Relaxed surfaces of SrBaRa3O9 (P4/nmm)

Miller indices refer to the conventional cell with roughly a = 3.9 Å, c = 32.9 Å. A slab's termination, or an adsorbate's site, needn't be the most stable one. Unless it was free, the lattice is the bulk crystal's, which may come from another functional.

A (001) slab (2 Ba, 18 O, 6 Ra and 2 Sr atoms), relaxed in r2SCAN with the first 19 atoms held:
28
Lattice="3.8805 0 0 0 3.8805 0 0 0 46.8794" pbc="T T F"
Ra 0.97 0.97 12.217
O 2.91 2.91 12.958
O 0.97 0.97 14.998
Ra 2.91 2.91 15.731
O 0.97 0.97 16.485
O 2.91 2.91 18.454
Ba 0.97 0.97 19.186
O 2.91 2.91 19.936
O 0.97 0.97 21.886
Ra 2.91 2.91 22.687
O 0.97 0.97 23.359
O 2.91 2.91 25.716
Sr 0.97 0.97 25.755
O 0.97 0.97 28.201
Sr 2.91 2.91 28.162
O 2.91 2.91 30.558
Ra 0.97 0.97 31.23
O 2.91 2.91 32.031
O 0.97 0.97 33.981
O 0.97 0.97 7.978
Ra 2.91 2.91 8.735
O 0.97 0.97 9.474
O 2.91 2.91 11.472
Ba 2.91 2.91 34.73
O 0.97 0.97 35.462
O 2.91 2.91 37.403
Ra 0.97 0.97 38.154
O 2.91 2.91 38.898

A (001) slab (2 Ba, 18 O, 6 Ra and 2 Sr atoms), relaxed in r2SCAN:
28
Lattice="3.8805 0 0 0 3.8805 0 0 0 46.8948" pbc="T T F"
O 2.91 2.91 7.969
Ra 0.97 0.97 8.729
O 2.91 2.91 9.466
O 0.97 0.97 11.48
Ra 2.91 2.91 12.215
O 0.97 0.97 12.966
O 2.91 2.91 14.941
Ba 0.97 0.97 15.672
O 2.91 2.91 16.423
O 0.97 0.97 18.373
Ra 2.91 2.91 19.174
O 0.97 0.97 19.847
Sr 0.97 0.97 22.243
O 2.91 2.91 22.204
O 0.97 0.97 24.69
Sr 2.91 2.91 24.651
O 2.91 2.91 27.048
Ra 0.97 0.97 27.721
O 2.91 2.91 28.521
O 0.97 0.97 30.472
Ba 2.91 2.91 31.223
O 0.97 0.97 31.954
O 2.91 2.91 33.928
Ra 0.97 0.97 34.68
O 2.91 2.91 35.415
O 0.97 0.97 37.429
Ra 2.91 2.91 38.166
O 0.97 0.97 38.925

A (001) slab (4 Ba, 36 O, 12 Ra and 4 Sr atoms), relaxed in r2SCAN with the first 30 atoms held:
56
Lattice="3.8805 0 0 0 3.8805 0 0 0 79.8782" pbc="T T F"
Ra 2.91 2.91 22.687
O 0.97 0.97 23.359
O 2.91 2.91 25.716
Sr 0.97 0.97 25.755
O 0.97 0.97 28.201
Sr 2.91 2.91 28.162
O 2.91 2.91 30.558
Ra 0.97 0.97 31.23
O 2.91 2.91 32.031
O 0.97 0.97 33.981
Ba 2.91 2.91 34.731
O 0.97 0.97 35.463
O 2.91 2.91 37.432
Ra 0.97 0.97 38.186
O 2.91 2.91 38.919
O 0.97 0.97 40.959
Ra 2.91 2.91 41.7
O 0.97 0.97 42.446
O 2.91 2.91 44.47
Ra 0.97 0.97 45.216
O 2.91 2.91 45.957
O 0.97 0.97 47.996
Ra 2.91 2.91 48.729
O 0.97 0.97 49.483
O 2.91 2.91 51.453
Ba 0.97 0.97 52.185
O 2.91 2.91 52.935
O 0.97 0.97 54.885
Ra 2.91 2.91 55.685
O 0.97 0.97 56.358
O 0.97 0.97 7.978
Ra 2.91 2.91 8.735
O 0.97 0.97 9.474
O 2.91 2.91 11.472
Ra 0.97 0.97 12.217
O 2.91 2.91 12.958
O 0.97 0.97 14.998
Ra 2.91 2.91 15.731
O 0.97 0.97 16.485
O 2.91 2.91 18.454
Ba 0.97 0.97 19.186
O 2.91 2.91 19.936
O 0.97 0.97 21.886
O 2.91 2.91 58.714
Sr 0.97 0.97 58.754
O 0.97 0.97 61.2
Sr 2.91 2.91 61.161
O 2.91 2.91 63.557
Ra 0.97 0.97 64.229
O 2.91 2.91 65.03
O 0.97 0.97 66.98
Ba 2.91 2.91 67.729
O 0.97 0.97 68.461
O 2.91 2.91 70.401
Ra 0.97 0.97 71.153
O 2.91 2.91 71.896
